Relaxed surfaces of BaNiTeO6 (P312)

Miller indices refer to the conventional cell with roughly a = 5.1 Å, c = 5.9 Å. A slab's termination, or an adsorbate's site, needn't be the most stable one. Unless it was free, the lattice is the bulk crystal's, which may come from another functional.

A (0001) slab with H added as an adsorbate (4 Ba, 1 H, 4 Ni, 24 O and 4 Te atoms, net moment 1 μB), relaxed in r2SCAN+U with the first 11 atoms held:
37
Lattice="5.041 0 0 0 8.7313 0 0 0 27.5208" pbc="T T F"
Ba 5.018 0.01 7.079
O 3.47 6.096 8.439
O 3.51 2.698 8.505
O 0.63 4.291 8.52
O 0.998 7.081 8.487
O 3.042 8.73 8.465
O 0.91 1.667 8.552
Te 5.033 5.776 9.525
Te 2.514 1.5 9.622
Ni 5.02 2.921 9.591
Ni 2.527 7.264 9.556
O 4.415 4.326 10.64
O 1.589 6.039 10.61
O 4.07 7.079 10.602
O 4.103 1.673 10.678
O 1.512 2.732 10.686
O 1.926 8.71 10.651
Ba 5.018 0.001 12.518
Ba 2.534 4.379 12.495
O 3.533 6.026 14.232
O 1.043 1.696 14.431
O 3.631 2.753 14.388
O 0.697 4.36 14.395
O 0.977 7.154 14.378
O 3.186 0.015 14.488
Te 5.009 5.869 15.367
Te 2.651 1.513 15.491
Ni 0.107 2.945 15.453
Ni 2.486 7.257 15.47
O 1.666 2.859 16.505
O 4.505 4.336 16.498
O 1.501 6.062 16.52
O 4.239 1.701 16.568
O 3.995 6.972 16.575
O 1.848 0.178 16.727
H 0.886 0.357 16.746
Ba 2.623 4.57 17.962

A (0001) slab with H added as an adsorbate (4 Ba, 1 H, 4 Ni, 24 O and 4 Te atoms, net moment 3 μB), relaxed in r2SCAN+U with the first 11 atoms held:
37
Lattice="5.041 0 0 0 8.7313 0 0 0 27.5208" pbc="T T F"
Ba 5.018 0.01 7.079
O 3.47 6.096 8.439
O 3.51 2.698 8.505
O 0.63 4.291 8.52
O 0.998 7.081 8.487
O 3.042 8.73 8.465
O 0.91 1.667 8.552
Te 5.033 5.776 9.525
Te 2.514 1.5 9.622
Ni 5.02 2.921 9.591
Ni 2.527 7.264 9.556
O 4.415 4.327 10.643
O 1.588 6.043 10.61
O 4.067 7.076 10.605
O 1.927 8.708 10.649
O 4.107 1.667 10.675
O 1.515 2.735 10.687
Ba 2.515 4.415 12.5
Ba 0.002 8.712 12.518
O 3.475 6.011 14.318
O 3.114 0.052 14.416
O 1.047 1.733 14.39
O 3.639 2.79 14.373
O 0.699 4.365 14.435
O 0.894 7.103 14.388
Ni 0.105 2.94 15.447
Te 4.984 5.845 15.425
Te 2.643 1.559 15.455
Ni 2.51 7.327 15.494
O 4.245 1.641 16.508
O 1.664 2.865 16.501
O 4.474 4.277 16.516
O 1.394 6.114 16.628
O 1.855 0.188 16.681
H 0.892 0.343 16.705
O 3.913 6.851 16.69
Ba 2.595 4.633 17.98

A (0001) slab with H added as an adsorbate (4 Ba, 1 H, 4 Ni, 24 O and 4 Te atoms, net moment 3 μB), relaxed in r2SCAN+U with the first 11 atoms held:
37
Lattice="5.041 0 0 0 8.7313 0 0 0 27.5208" pbc="T T F"
Ba 5.018 0.01 7.079
O 3.47 6.096 8.439
O 3.51 2.698 8.505
O 0.63 4.291 8.52
O 0.998 7.081 8.487
O 3.042 8.73 8.465
O 0.91 1.667 8.552
Te 5.033 5.776 9.525
Te 2.514 1.5 9.622
Ni 5.02 2.921 9.591
Ni 2.527 7.264 9.556
O 4.415 4.327 10.649
O 1.587 6.041 10.609
O 4.065 7.075 10.606
O 1.924 8.708 10.645
O 4.109 1.664 10.675
O 1.517 2.737 10.689
Ba 2.501 4.413 12.511
Ba 0.01 8.684 12.517
O 1.093 6.841 14.132
O 2.993 0.121 14.274
O 3.616 6.005 14.341
O 0.606 4.149 14.417
O 0.691 1.578 14.529
O 3.305 2.806 14.534
Te 0.164 5.754 15.342
Ni 2.628 7.262 15.347
Te 2.356 1.41 15.523
Ni 4.873 2.87 15.541
O 1.703 5.938 16.475
O 4.382 7.182 16.486
H 5.021 7.933 16.541
O 1.808 8.643 16.526
O 1.33 2.657 16.615
O 4.476 4.437 16.583
O 3.887 1.753 16.669
Ba 2.521 4.205 17.967

A (0001) slab with H added as an adsorbate (4 Ba, 1 H, 4 Ni, 24 O and 4 Te atoms, net moment 1 μB), relaxed in r2SCAN+U with the first 11 atoms held:
37
Lattice="5.041 0 0 0 8.7313 0 0 0 27.5208" pbc="T T F"
Ba 5.018 0.01 7.079
O 3.47 6.096 8.439
O 3.51 2.698 8.505
O 0.63 4.291 8.52
O 0.998 7.081 8.487
O 3.042 8.73 8.465
O 0.91 1.667 8.552
Te 5.033 5.776 9.525
Te 2.514 1.5 9.622
Ni 5.02 2.921 9.591
Ni 2.527 7.264 9.556
O 1.583 6.047 10.617
O 4.064 7.074 10.604
O 1.928 8.706 10.635
O 4.109 1.663 10.671
O 1.517 2.736 10.688
O 4.409 4.329 10.651
Ba 2.454 4.416 12.531
Ba 0.051 8.678 12.485
O 3.044 0.108 14.136
O 0.871 1.807 14.288
O 0.893 7.018 14.365
O 3.472 2.836 14.488
O 0.564 4.372 14.498
O 3.366 5.961 14.475
Te 2.451 1.421 15.316
Ni 2.457 7.283 15.447
Ni 5.036 2.943 15.47
Te 4.954 5.887 15.535
O 1.771 0.05 16.404
H 4.678 0.72 16.512
O 4.166 1.559 16.498
O 1.567 2.719 16.483
O 4.434 4.292 16.641
O 3.957 7.144 16.576
O 1.383 6.067 16.708
Ba 2.397 4.427 17.994

A (0001) slab with H added as an adsorbate (4 Ba, 1 H, 4 Ni, 24 O and 4 Te atoms, net moment 3 μB), relaxed in r2SCAN+U with the first 11 atoms held:
37
Lattice="5.041 0 0 0 8.7313 0 0 0 27.5208" pbc="T T F"
Ba 5.018 0.01 7.079
O 3.47 6.096 8.439
O 3.51 2.698 8.505
O 0.63 4.291 8.52
O 0.998 7.081 8.487
O 3.042 8.73 8.465
O 0.91 1.667 8.552
Te 5.033 5.776 9.525
Te 2.514 1.5 9.622
Ni 5.02 2.921 9.591
Ni 2.527 7.264 9.556
O 4.407 4.326 10.638
O 1.584 6.043 10.615
O 4.061 7.071 10.605
O 4.109 1.666 10.671
O 1.519 2.741 10.687
O 1.93 8.709 10.65
Ba 2.548 4.389 12.538
Ba 5.011 8.707 12.479
O 3.284 2.662 14.337
O 0.534 4.358 14.329
O 0.837 1.58 14.363
O 3.575 6.091 14.439
O 1.123 7.093 14.375
O 3.195 8.713 14.443
Ni 4.923 2.812 15.446
Te 0.138 5.81 15.43
Te 2.402 1.427 15.469
Ni 2.597 7.322 15.453
O 1.751 6.006 16.481
O 4.208 7.287 16.534
H 4.728 8.12 16.485
O 1.773 8.618 16.454
O 1.42 2.59 16.613
O 3.879 1.783 16.662
O 4.591 4.574 16.73
Ba 2.548 4.136 17.956

A (0001) slab with H added as an adsorbate (4 Ba, 1 H, 4 Ni, 24 O and 4 Te atoms, net moment 1 μB), relaxed in r2SCAN+U with the first 11 atoms held:
37
Lattice="5.041 0 0 0 8.7313 0 0 0 27.5208" pbc="T T F"
Ba 5.018 0.01 7.079
O 3.47 6.096 8.439
O 3.51 2.698 8.505
O 0.63 4.291 8.52
O 0.998 7.081 8.487
O 3.042 8.73 8.465
O 0.91 1.667 8.552
Te 5.033 5.776 9.525
Te 2.514 1.5 9.622
Ni 5.02 2.921 9.591
Ni 2.527 7.264 9.556
O 4.403 4.327 10.634
O 1.589 6.036 10.615
O 4.068 7.081 10.601
O 4.097 1.683 10.682
O 1.508 2.732 10.689
O 1.931 8.711 10.652
Ba 5.025 0.02 12.481
Ba 2.543 4.32 12.542
O 0.509 4.517 14.229
O 0.993 1.707 14.359
O 3.32 6.054 14.392
O 0.896 7.231 14.403
O 3.167 8.661 14.436
O 3.537 2.646 14.465
Ni 0.107 2.929 15.438
Te 4.961 5.889 15.37
Te 2.525 1.399 15.482
Ni 2.437 7.305 15.466
O 1.653 2.738 16.548
O 4.536 4.355 16.547
O 1.496 6.08 16.481
O 1.775 8.703 16.504
O 3.949 7.048 16.559
O 4.097 1.499 16.727
H 4.535 0.626 16.754
Ba 2.562 4.525 17.923

A (0001) slab with H added as an adsorbate (4 Ba, 1 H, 4 Ni, 24 O and 4 Te atoms, net moment 1 μB), relaxed in r2SCAN+U with the first 11 atoms held:
37
Lattice="5.041 0 0 0 8.7313 0 0 0 27.5208" pbc="T T F"
Ba 5.018 0.01 7.079
O 3.47 6.096 8.439
O 3.51 2.698 8.505
O 0.63 4.291 8.52
O 0.998 7.081 8.487
O 3.042 8.73 8.465
O 0.91 1.667 8.552
Te 5.033 5.776 9.525
Te 2.514 1.5 9.622
Ni 5.02 2.921 9.591
Ni 2.527 7.264 9.556
O 4.405 4.329 10.645
O 1.58 6.05 10.621
O 4.06 7.071 10.603
O 1.931 8.708 10.644
O 4.108 1.665 10.673
O 1.518 2.743 10.685
Ba 2.486 4.405 12.543
Ba 0.018 8.688 12.471
O 0.963 1.644 14.195
O 3.406 2.767 14.385
O 1.129 7.062 14.385
O 3.209 8.713 14.374
O 0.605 4.354 14.466
O 3.587 6.06 14.498
Te 2.411 1.44 15.376
Ni 4.918 2.827 15.427
Ni 2.608 7.347 15.444
Te 0.145 5.838 15.519
H 4.702 8.227 16.435
O 1.764 8.672 16.39
O 1.378 2.617 16.504
O 1.776 6.092 16.537
O 4.208 7.382 16.52
O 3.91 1.725 16.563
O 4.621 4.707 16.915
Ba 2.488 4.151 17.931

A (0001) slab (4 Ba, 4 Ni, 24 O and 4 Te atoms), relaxed in r2SCAN+U with the first 11 atoms held:
36
Lattice="5.041 0 0 0 8.7313 0 0 0 27.5208" pbc="T T F"
Ba 5.018 0.01 7.079
O 3.47 6.096 8.439
O 3.51 2.698 8.505
O 0.63 4.291 8.52
O 0.998 7.081 8.487
O 3.042 8.73 8.465
O 0.91 1.667 8.552
Te 5.033 5.776 9.525
Te 2.514 1.5 9.622
Ni 5.02 2.921 9.591
Ni 2.527 7.264 9.556
O 4.408 4.327 10.641
O 1.587 6.04 10.614
O 4.067 7.079 10.603
O 1.927 8.71 10.647
O 4.101 1.676 10.68
O 1.51 2.734 10.687
Ba 5.04 0.002 12.504
Ba 2.514 4.361 12.516
O 3.452 6.046 14.335
O 1.002 7.104 14.333
O 0.926 1.671 14.406
O 3.488 2.703 14.412
O 0.578 4.342 14.364
O 3.147 8.692 14.382
Te 5.039 5.865 15.393
Ni 2.534 7.286 15.428
Te 2.519 1.408 15.498
Ni 5.025 2.896 15.461
O 1.513 2.718 16.53
O 4.51 4.363 16.549
O 1.6 6.028 16.462
O 4.043 7.058 16.516
O 1.881 8.655 16.502
O 4.083 1.733 16.583
Ba 2.539 4.376 17.94
